Relaxed surfaces of Ni4Ge3Si (P21/m)

Miller indices refer to the conventional cell with roughly a = 5.4 Å, b = 3.4 Å, c = 11.6 Å, beta = 90.0°. A slab's termination, or an adsorbate's site, needn't be the most stable one. Unless it was free, the lattice is the bulk crystal's, which may come from another functional.

A (012) slab (24 Ge, 32 Ni and 8 Si atoms), relaxed in r2SCAN:
64
Lattice="5.28 0 0 -0.0064 13.3787 0 0 0 24.7636" pbc="T T F"
Ge 1.717 7.336 6.979
Ge 1.703 0.57 7.054
Ge 0.935 10.678 7.064
Si 0.946 3.931 7.289
Ni 2.592 5.307 7.92
Ni 0.03 8.686 7.938
Ni 0.07 1.96 8.034
Ni 2.647 11.966 8.027
Ni 0.092 5.942 8.089
Ni 2.6 9.341 8.162
Ni 0.056 12.611 8.248
Ni 2.522 2.623 8.253
Ge 3.642 7.327 8.821
Ge 3.626 0.639 8.905
Ge 4.263 3.985 8.877
Si 4.298 10.643 8.868
Si 1.017 2.427 10.022
Ge 1.605 5.799 9.96
Ge 1.036 9.13 9.959
Ge 1.616 12.459 10.023
Ni 5.266 0.513 10.814
Ni 2.645 3.794 10.759
Ni 5.218 7.194 10.762
Ni 2.741 10.476 10.755
Ni 0.028 4.358 11.029
Ni 5.253 11.035 11.024
Ni 2.561 1.069 11.124
Ni 2.66 7.754 11.058
Ge 4.274 2.421 11.905
Ge 3.659 5.766 11.886
Si 4.289 9.1 11.863
Ge 3.651 12.471 11.919
Ge 1.616 10.817 12.845
Si 0.985 0.81 12.901
Ge 1.615 4.143 12.878
Ge 1 7.488 12.859
Ni 2.712 8.841 13.64
Ni 2.613 2.155 13.705
Ni 5.246 5.551 13.735
Ni 0.015 12.253 13.74
Ni 0.008 9.397 13.95
Ni 0.056 2.715 14.002
Ni 2.629 6.115 14.005
Ni 2.527 12.812 14.009
Si 4.257 7.482 14.741
Ge 3.651 10.829 14.741
Ge 4.237 0.78 14.804
Ge 3.668 4.11 14.803
Ge 1.632 2.582 15.943
Ge 1.01 5.924 15.886
Ge 1.647 9.27 15.859
Si 0.969 12.645 15.896
Ni 2.752 7.286 16.51
Ni 5.211 10.677 16.516
Ni 2.673 0.568 16.602
Ni 5.182 3.967 16.675
Ni 5.203 7.949 16.73
Ni 2.621 11.322 16.736
Ni 5.244 1.223 16.825
Ni 2.682 4.602 16.844
Si 4.327 5.979 17.475
Ge 3.57 9.34 17.71
Ge 4.332 12.61 17.7
Ge 3.556 2.574 17.785

A (10-2) slab (18 Ge, 24 Ni and 6 Si atoms), relaxed in r2SCAN:
48
Lattice="3.4064 0 0 0 15.619 0 0 0 24.8888" pbc="T T F"
Ge 2.555 1.586 7.033
Ge 2.555 9.318 7.048
Ge 2.555 13.862 7.577
Si 2.555 6.14 7.729
Ni 0.852 7.687 7.847
Ni 0.852 15.549 7.782
Ni 2.555 3.855 7.945
Ni 2.555 11.531 8.051
Ni 0.852 5.444 9.203
Ni 0.852 13.18 9.23
Ni 2.555 1.475 9.399
Ge 0.852 3.115 9.377
Ni 2.555 9.314 9.407
Si 0.852 10.911 9.432
Ge 0.852 7.739 10.134
Ge 0.852 15.514 10.061
Ge 2.555 5.646 10.884
Ge 2.555 13.459 10.866
Si 2.555 2.481 11.538
Ge 2.555 10.287 11.586
Ni 2.555 0.219 11.703
Ni 0.852 4.068 11.67
Ni 0.852 11.923 11.678
Ni 2.555 7.965 11.811
Ni 0.852 1.867 13.078
Ni 2.555 5.764 13.219
Ni 0.852 9.613 13.185
Ni 2.555 13.529 13.211
Ge 0.852 15.165 13.303
Si 0.852 7.352 13.351
Ge 0.852 4.186 14.004
Ge 0.852 11.993 14.023
Ge 2.555 2.093 14.754
Ge 2.555 9.937 14.828
Ni 0.852 0.519 15.482
Ge 2.555 6.717 15.512
Ni 0.852 8.358 15.49
Si 2.555 14.54 15.457
Ni 2.555 4.389 15.685
Ni 2.555 12.271 15.659
Ni 0.852 13.92 16.838
Ni 0.852 5.978 16.943
Ni 2.555 2.145 17.042
Ni 2.555 9.903 17.106
Si 0.852 3.693 17.16
Ge 0.852 11.589 17.312
Ge 0.852 0.514 17.841
Ge 0.852 8.246 17.856

A (210) slab (30 Ge, 40 Ni and 10 Si atoms), relaxed in r2SCAN:
80
Lattice="8.6193 0 0 -0.0039 11.5141 0 0 0 23.9076" pbc="T T F"
Ge 2.347 0.803 7.083
Ge 2.353 6.535 7.053
Ge 6.693 7.829 7.089
Si 6.669 1.978 7.262
Ni 0.275 1.793 7.396
Ni 4.633 6.788 7.443
Ni 4.609 1.058 7.513
Ni 0.352 7.628 7.453
Ge 5.668 4.943 8.232
Ge 1.383 3.533 8.303
Ge 5.652 10.705 8.261
Ni 7.619 3.756 8.409
Ni 3.314 4.782 8.404
Ni 3.247 10.554 8.434
Si 1.379 9.252 8.5
Ni 7.657 9.554 8.496
Ge 8.11 6.115 8.928
Ge 8.069 0.392 8.974
Si 3.765 2.507 8.972
Ge 3.834 8.273 8.965
Ni 1.874 6.904 9.42
Ni 1.851 1.162 9.468
Ni 6.048 1.84 9.484
Ni 6.191 7.562 9.47
Ni 4.926 3.951 10.386
Ni 0.663 4.653 10.41
Ni 0.604 10.416 10.41
Ni 5 9.687 10.483
Ge 7.298 3.373 10.704
Ge 2.983 5.286 10.666
Si 7.292 9.097 10.699
Ge 2.972 11.019 10.692
Ge 5.571 0.4 11.177
Si 1.259 2.491 11.16
Ge 5.572 6.16 11.173
Ge 1.257 8.233 11.186
Ni 3.608 1.819 11.281
Ni 7.939 6.869 11.312
Ni 7.969 1.15 11.363
Ni 3.647 7.572 11.378
Ni 2.276 3.941 12.53
Ni 6.573 10.363 12.545
Ni 6.604 4.645 12.596
Ni 2.315 9.695 12.627
Ge 4.666 3.28 12.722
Ge 0.35 5.353 12.735
Si 4.664 9.023 12.747
Ge 0.352 11.113 12.731
Ge 2.951 0.494 13.215
Si 7.251 2.416 13.209
Ge 2.94 6.228 13.242
Ge 7.244 8.14 13.203
Ni 0.923 1.826 13.424
Ni 5.318 1.097 13.497
Ni 5.26 6.86 13.498
Ni 0.997 7.562 13.522
Ni 8.352 3.951 14.437
Ni 8.494 9.673 14.423
Ni 4.072 10.351 14.439
Ni 4.049 4.609 14.488
Ge 2.089 3.24 14.943
Si 2.158 9.007 14.936
Ge 6.474 11.122 14.934
Ge 6.432 5.398 14.98
Ni 6.885 1.959 15.411
Si 4.544 2.261 15.407
Ni 2.675 0.959 15.474
Ni 2.609 6.731 15.504
Ni 6.923 7.757 15.498
Ge 0.271 0.808 15.647
Ge 4.539 7.98 15.605
Ge 0.255 6.57 15.676
Ni 1.314 10.455 16.394
Ni 5.571 3.886 16.455
Ni 1.29 4.726 16.465
Ni 5.648 9.72 16.512
Si 7.873 9.535 16.645
Ge 7.85 3.684 16.818
Ge 3.576 10.71 16.825
Ge 3.57 4.978 16.854

A (10-3) slab (24 Ge, 32 Ni and 8 Si atoms), relaxed in r2SCAN:
64
Lattice="3.4064 0 0 0 19.5774 0 0 0 26.5796" pbc="T T F"
Ni 2.555 6.843 7.34
Ge 2.555 12.15 7.366
Si 2.555 9.062 7.523
Ni 0.852 10.481 7.923
Ni 2.555 4.072 8.149
Ge 0.852 2.367 8.291
Ge 0.852 5.641 8.336
Ge 2.555 0.152 8.662
Ge 2.555 16.395 8.683
Ni 0.852 7.98 8.777
Ni 2.555 14.07 8.784
Ni 0.852 17.997 9.205
Ni 2.555 11.673 9.708
Ni 2.555 2.317 10.036
Si 0.852 13.216 10.037
Ge 0.852 10.003 10.16
Ni 0.852 15.48 10.215
Si 2.555 4.546 10.38
Ge 2.555 7.795 10.436
Ni 0.852 6.081 10.801
Ni 2.555 19.324 11.016
Ge 0.852 1.334 11.429
Ge 0.852 17.634 11.443
Ni 0.852 3.651 11.768
Ni 2.555 9.882 11.826
Ge 2.555 15.443 11.861
Ge 2.555 12.203 12.033
Ni 0.852 13.789 12.412
Ni 2.555 7.451 12.743
Ge 0.852 5.734 13.125
Ni 2.555 17.629 13.102
Si 0.852 8.968 13.217
Si 2.555 0.295 13.363
Ge 2.555 3.529 13.454
Ni 0.852 11.211 13.477
Ni 0.852 1.812 13.837
Ni 2.555 15.052 14.167
Ge 0.852 16.638 14.546
Ge 0.852 13.397 14.718
Ni 2.555 5.612 14.812
Ni 0.852 18.958 14.754
Ge 2.555 11.207 15.136
Ge 2.555 7.929 15.151
Ni 0.852 9.516 15.564
Ni 2.555 3.182 15.779
Ge 0.852 1.468 16.144
Si 0.852 4.717 16.199
Ni 2.555 13.36 16.364
Ge 2.555 18.838 16.419
Ni 0.852 6.946 16.544
Si 2.555 15.625 16.543
Ni 0.852 17.168 16.872
Ni 2.555 10.844 17.375
Ni 2.555 1.283 17.803
Ni 0.852 14.77 17.795
Ge 0.852 9.112 17.917
Ge 0.852 12.445 17.896
Ge 2.555 3.622 18.243
Ge 2.555 6.896 18.289
Ni 0.852 5.191 18.431
Ni 2.555 18.36 18.656
Si 0.852 0.201 19.057
Ni 0.852 2.42 19.24
Ge 0.852 16.691 19.214

A (102) slab (18 Ge, 24 Ni and 6 Si atoms), relaxed in r2SCAN:
48
Lattice="3.4064 0 0 0 15.6276 0 0 0 24.8622" pbc="T T F"
Si 2.555 3.722 7.135
Ge 2.555 11.527 7.054
Ge 2.555 6.969 7.564
Ge 2.555 14.808 7.556
Ni 0.852 5.246 7.77
Ni 2.555 1.527 7.916
Ni 2.555 9.295 7.945
Ni 0.852 13.146 7.863
Ni 0.852 15.426 9.239
Ni 0.852 7.65 9.269
Ge 0.852 2.127 9.384
Ni 2.555 3.799 9.387
Ge 0.852 9.99 9.37
Ni 2.555 11.684 9.405
Ge 0.852 5.393 10.06
Si 0.852 13.193 10.083
Si 2.555 7.404 10.836
Ge 2.555 15.211 10.874
Ge 2.555 2.771 11.583
Ni 0.852 8.89 11.64
Ge 2.555 10.572 11.573
Ni 2.555 5.119 11.69
Ni 2.555 12.909 11.67
Ni 0.852 1.121 11.754
Ni 2.555 7.366 13.108
Ni 0.852 3.369 13.172
Ni 0.852 11.206 13.193
Ni 2.555 15.226 13.222
Ge 0.852 5.717 13.279
Ge 0.852 13.543 13.289
Si 0.852 1.084 14.026
Ge 0.852 8.904 13.988
Ge 2.555 3.095 14.802
Si 2.555 10.922 14.779
Ni 0.852 4.689 15.476
Ge 2.555 6.361 15.478
Ni 0.852 12.431 15.457
Ge 2.555 14.125 15.492
Ni 2.555 0.838 15.593
Ni 2.555 8.69 15.623
Ni 0.852 6.961 16.946
Ni 0.852 14.82 16.917
Ni 2.555 10.969 16.999
Ni 2.555 3.242 17.092
Ge 0.852 1.519 17.299
Ge 0.852 9.308 17.306
Si 0.852 4.765 17.727
Ge 0.852 12.588 17.808

A (016) slab (42 Ge, 56 Ni and 14 Si atoms), relaxed in r2SCAN:
112
Lattice="5.28 0 0 -0.0064 23.4584 0 0 0 27.8851" pbc="T T F"
Ge 0.933 1.959 7.306
Ni 5.15 23.356 7.323
Ge 3.454 21.756 7.448
Ni 2.625 0.435 7.643
Ni 2.644 2.828 8.67
Ni 5.094 20.638 8.742
Ge 1.238 22.405 8.819
Si 4.266 1.227 8.903
Ge 1.734 5.042 8.862
Ge 3.968 18.574 8.947
Ge 3.475 6.872 8.97
Ni 5.224 8.483 8.954
Ni 0.092 3.244 9.125
Si 0.954 10.509 9.107
Ni 2.646 20.491 9.33
Ni 2.518 8.98 9.367
Ni 5.276 5.776 10.29
Ni 2.577 11.558 10.284
Ni 2.753 23.348 10.285
Ge 3.676 3.963 10.519
Ge 4.225 9.91 10.536
Ge 1.7 13.787 10.504
Ge 0.873 19.481 10.542
Ge 1.579 1.966 10.551
Ge 3.433 15.631 10.621
Ni 5.111 17.308 10.557
Si 4.209 21.513 10.649
Si 1.102 7.739 10.651
Ni 0.101 11.971 10.704
Ni 5.267 0.14 10.781
Ni 2.635 17.916 10.808
Ni 2.552 5.978 11.084
Ni 5.224 14.592 11.903
Ni 5.272 2.802 12.025
Ni 2.662 8.617 12
Ni 2.674 20.329 11.964
Ge 3.694 12.712 12.119
Ge 3.662 1.014 12.25
Ge 1.598 10.763 12.244
Ge 1.164 16.57 12.248
Ge 1.602 22.462 12.203
Si 0.944 4.889 12.299
Ge 4.295 6.826 12.286
Si 4.221 18.576 12.287
Ni 2.565 3.162 12.507
Ni 0.036 8.951 12.481
Ni 5.264 20.642 12.527
Ni 2.654 14.746 12.729
Ni 2.612 5.582 13.721
Ni 5.222 11.542 13.663
Ni 2.744 17.361 13.711
Ni 5.267 23.293 13.718
Si 0.975 1.932 13.92
Ge 3.654 9.758 13.932
Ge 0.951 13.662 13.926
Ge 1.645 19.488 13.936
Ge 3.622 21.494 13.949
Ge 4.322 3.861 13.959
Ge 1.619 7.764 13.953
Si 4.299 15.591 13.965
Ni 2.53 0.162 14.174
Ni 0.052 5.98 14.222
Ni 2.662 11.941 14.165
Ni 0 17.688 14.167
Ni 2.619 2.776 15.156
Ni 5.237 8.572 15.404
Ni 2.709 14.361 15.378
Ni 0.003 20.339 15.358
Ge 4.109 0.952 15.637
Ge 3.676 6.76 15.641
Ge 0.979 10.696 15.599
Si 4.329 12.634 15.586
Ge 1.612 16.509 15.635
Si 1.047 22.405 15.599
Ge 3.665 18.519 15.682
Ge 1.579 4.811 15.766
Ni 2.612 8.906 15.886
Ni 0.002 14.721 15.86
Ni 2.593 20.652 15.921
Ni 0.05 2.93 15.982
Ni 2.722 11.544 16.801
Ni 0.007 17.382 17.105
Ni 2.632 23.065 17.077
Ni 5.173 5.552 17.181
Si 4.172 9.783 17.234
Si 1.058 19.468 17.236
Ni 0.163 0.215 17.328
Ge 1.841 1.891 17.264
Ge 1.049 7.613 17.349
Ge 3.695 15.557 17.334
Ge 4.394 21.5 17.343
Ge 3.574 3.735 17.381
Ge 1.598 13.56 17.366
Ni 2.697 5.965 17.601
Ni -0.003 11.747 17.595
Ni 2.514 17.634 17.601
Ni 2.756 8.542 18.518
Ni 2.621 20.49 18.555
Si 4.319 7.014 18.778
Ni 5.181 14.278 18.76
Ni 0.05 9.04 18.931
Ge 1.799 10.651 18.915
Ge 1.299 22.408 18.938
Ge 3.54 12.48 19.023
Si 1.007 16.295 18.982
Ge 4.029 18.577 19.066
Ni 0.173 20.343 19.144
Ni 2.63 14.695 19.215
Ni 2.649 17.087 20.242
Ge 1.813 19.225 20.437
Ge 4.341 15.563 20.579
Ni 0.118 17.625 20.562

A (011) slab (24 Ge, 32 Ni and 8 Si atoms), relaxed in r2SCAN:
64
Lattice="5.28 0 0 -0.0064 12.0074 0 0 0 27.3089" pbc="T T F"
Ge 0.974 9.049 7.171
Ge 1.727 5.63 7.754
Ni 2.737 10.393 7.797
Ge 3.622 0.6 8.147
Ni 0.005 10.995 8.06
Ni 0.043 7.179 8.338
Ni 2.577 7.83 8.446
Si 0.919 2.444 8.851
Si 4.271 9.208 8.885
Ni 2.61 3.887 9.14
Ni 0.1 4.571 9.169
Ge 3.65 6.063 9.55
Ge 1.688 11.313 9.572
Ni 5.261 0.778 10.044
Ni 2.565 1.47 10.164
Ge 1.029 8.013 10.261
Ge 4.288 2.964 10.532
Ni 2.73 9.499 10.769
Ni 5.262 10.128 10.831
Ge 1.604 4.777 11.05
Ge 3.63 11.714 11.413
Ni 5.22 6.327 11.504
Ni 2.668 6.949 11.652
Si 0.983 1.59 11.956
Si 4.311 8.443 12.117
Ni 2.642 3.055 12.349
Ni 0.037 3.703 12.552
Ge 1.606 10.314 12.7
Ge 3.626 5.238 12.959
Ni -0.003 11.915 13.208
Ni 2.539 0.519 13.398
Ge 1.01 7.089 13.469
Ge 4.264 2.019 13.84
Ni 2.735 8.589 13.911
Ni 5.27 9.201 14.101
Ge 1.648 3.87 14.35
Ge 3.661 10.802 14.609
Ni 5.236 5.405 14.757
Ni 2.631 6.054 14.959
Si 0.963 0.665 15.192
Si 4.291 7.518 15.353
Ni 2.605 2.159 15.657
Ni 0.053 2.782 15.805
Ge 1.637 9.402 15.896
Ge 3.67 4.331 16.259
Ni 0.005 10.988 16.478
Ni 2.537 11.617 16.54
Ge 0.986 6.145 16.777
Ge 4.244 1.095 17.048
Ni 2.708 7.639 17.145
Ni 0.013 8.33 17.265
Ge 3.58 9.803 17.737
Ge 1.624 3.045 17.759
Ni 5.173 4.538 18.14
Ni 2.664 5.222 18.169
Si 0.996 11.907 18.424
Si 4.355 6.664 18.458
Ni 2.696 1.278 18.863
Ni 5.231 1.929 18.971
Ge 1.652 8.508 19.162
Ni 5.262 10.12 19.248
Ni 2.53 10.723 19.512
Ge 3.547 3.478 19.555
Ge 4.3 0.059 20.138

A (103) slab (24 Ge, 32 Ni and 8 Si atoms), relaxed in r2SCAN:
64
Lattice="3.4064 0 0 0 19.5877 0 0 0 27.5374" pbc="T T F"
Ge 2.555 17.81 7.066
Ge 2.555 1.282 7.183
Ni 0.852 19.41 7.675
Ni 0.852 2.378 8.49
Ge 2.555 13.593 8.487
Ni 2.555 15.916 8.476
Si 2.555 10.41 8.651
Ni 0.852 11.991 9.029
Ni 2.555 18.559 9.4
Ge 0.852 16.918 9.718
Si 0.852 0.546 9.811
Ni 2.555 8.423 9.83
Ge 2.555 6.086 9.872
Ge 2.555 2.869 10.012
Ni 0.852 14.616 10.057
Ni 0.852 4.518 10.492
Ni 2.555 10.894 10.861
Ge 0.852 9.26 11.174
Ge 0.852 12.57 11.254
Ni 2.555 0.68 11.354
Ni 0.852 6.945 11.45
Si 2.555 14.703 11.63
Ge 2.555 17.965 11.773
Ni 0.852 16.323 12.145
Ni 2.555 3.254 12.326
Si 0.852 4.893 12.692
Ge 0.852 1.638 12.794
Ni 2.555 12.631 12.897
Ge 2.555 7.043 13.093
Ge 2.555 10.305 13.211
Ni 0.852 18.926 13.236
Ni 0.852 8.723 13.678
Ni 2.555 15.136 13.859
Ni 2.555 4.934 14.301
Ge 0.852 13.554 14.327
Ge 0.852 16.816 14.445
Ni 0.852 11.228 14.64
Ge 2.555 2.633 14.744
Si 2.555 18.966 14.845
Ni 0.852 1.017 15.211
Ni 2.555 7.536 15.392
Ge 0.852 5.894 15.764
Si 0.852 9.156 15.907
Ni 2.555 16.914 16.088
Ni 0.852 3.592 16.183
Ge 2.555 11.289 16.283
Ge 2.555 14.599 16.363
Ni 0.852 12.965 16.676
Ni 2.555 19.341 17.045
Ge 0.852 1.402 17.525
Ni 2.555 9.243 17.48
Si 2.555 3.725 17.726
Ni 0.852 15.436 17.707
Ge 0.852 17.773 17.665
Ge 2.555 6.941 17.82
Ni 0.852 5.3 18.137
Ni 2.555 11.868 18.508
Si 0.852 13.45 18.886
Ni 2.555 1.894 19.047
Ni 0.852 7.943 19.061
Ge 0.852 10.267 19.05
Ni 2.555 4.449 19.862
Ge 0.852 2.99 20.355
Ge 0.852 6.049 20.472

A (10-3) slab (48 Ge, 64 Ni and 16 Si atoms), relaxed in r2SCAN:
128
Lattice="6.8128 0 0 0 19.5774 0 0 0 26.5796" pbc="T T F"
Ge 2.63 12.045 7.248
Ni 0.813 0.361 7.438
Ge 6.004 12.318 7.384
Si 2.601 9.598 7.673
Ge 4.023 5.795 7.945
Si 6.021 8.644 7.856
Ni 0.555 10.449 7.881
Ni 4.658 10.427 7.855
Ge 0.794 2.566 8.064
Ni 2.74 3.955 8.147
Ni 5.676 4.054 8.139
Ge 1.153 5.597 8.165
Ge 4.267 2.222 8.417
Ge 2.736 0.071 8.565
Ni 1.236 7.996 8.61
Ni 3.977 8.014 8.646
Ge 2.546 16.25 8.621
Ge 5.74 19.473 8.558
Ni 2.554 13.959 8.735
Ge 5.982 16.442 8.689
Ni 6.017 6.495 8.783
Ni 5.962 14.111 8.814
Ni 0.994 17.931 9.123
Ni 4.141 17.862 9.214
Ni 2.535 11.605 9.653
Ni 5.976 11.671 9.728
Ni 2.399 2.264 9.981
Ni 6.092 2.279 9.972
Si 0.859 13.199 10.038
Si 4.252 13.187 10.024
Ge 4.262 10.004 10.143
Ge 0.855 9.963 10.151
Ni 4.265 15.45 10.249
Ni 0.844 15.456 10.224
Si 5.991 4.519 10.315
Si 2.537 4.515 10.356
Ge 2.573 7.719 10.51
Ge 5.935 7.826 10.61
Ni 4.288 6.026 10.791
Ni 0.843 6.055 10.835
Ni 2.582 19.303 10.966
Ni 5.919 19.305 10.963
Ge 4.254 1.367 11.311
Ge 0.841 1.268 11.423
Ge 0.854 17.64 11.388
Ge 4.252 17.603 11.464
Ni 4.275 3.666 11.748
Ni 0.838 3.635 11.765
Ni 2.56 9.864 11.835
Ni 5.962 9.865 11.848
Ge 5.973 15.431 11.88
Ge 2.542 15.453 11.868
Ge 2.559 12.18 12.008
Ge 5.957 12.194 12.04
Ni 0.865 13.777 12.401
Ni 4.242 13.786 12.392
Ni 2.539 7.459 12.801
Ni 5.979 7.442 12.869
Ge 0.85 5.715 13.142
Ge 4.262 5.741 13.109
Ni 2.536 17.624 13.105
Ni 5.976 17.627 13.09
Si 2.551 0.278 13.294
Si 5.961 0.29 13.308
Si 0.856 8.985 13.286
Si 4.258 8.973 13.272
Ge 2.557 3.549 13.438
Ge 5.957 3.522 13.47
Ni 0.87 11.217 13.475
Ni 4.243 11.214 13.489
Ni 4.24 1.821 13.71
Ni 0.867 1.804 13.779
Ni 2.541 15.063 14.178
Ni 5.977 15.055 14.188
Ge 4.262 16.646 14.539
Ge 0.847 16.661 14.572
Ge 0.864 13.388 14.711
Ge 4.247 13.409 14.699
Ni 0.846 18.976 14.745
Ni 4.257 18.976 14.732
Ni 2.569 5.628 14.814
Ni 5.944 5.597 14.832
Ge 5.968 11.238 15.116
Ge 2.566 7.995 15.156
Ge 2.553 11.2 15.191
Ge 5.966 7.896 15.268
Ni 0.824 9.537 15.613
Ni 4.3 9.535 15.616
Ni 2.564 3.208 15.745
Ni 5.932 3.237 15.788
Ge 4.284 1.437 15.97
Ge 0.833 1.544 16.069
Si 0.869 4.748 16.224
Si 4.229 4.744 16.265
Ni 5.954 13.391 16.331
Ni 2.562 13.384 16.355
Ge 5.957 18.837 16.436
Ge 2.551 18.877 16.429
Si 2.548 15.641 16.542
Ni 1.008 7 16.598
Ni 4.127 6.984 16.608
Si 5.967 15.653 16.555
Ni 0.871 17.236 16.926
Ni 4.243 17.17 16.851
Ni 6.078 10.978 17.366
Ni 2.413 10.909 17.457
Ni 4.202 2.769 17.797
Ni 4.257 14.73 17.766
Ni 0.852 14.882 17.844
Ni 6.242 1.249 17.934
Ge 4.237 12.398 17.891
Ni 2.171 1.267 17.97
Ge 0.67 9.192 18.015
Ge 4.479 9.367 18.022
Ge 0.86 12.59 17.958
Ge 5.952 7.041 18.162
Ge 2.254 3.666 18.415
Ni 4.543 5.209 18.44
Ni 0.667 5.308 18.432
Ge 2.613 6.697 18.516
Ge 6.197 3.468 18.635
Si 4.199 0.619 18.723
Ni 2.851 18.392 18.698
Ni 5.561 18.413 18.724
Si 0.805 19.242 18.907
Ni 2.594 8.902 19.142
Ge 4.215 16.523 19.195
Ge 0.777 16.795 19.332
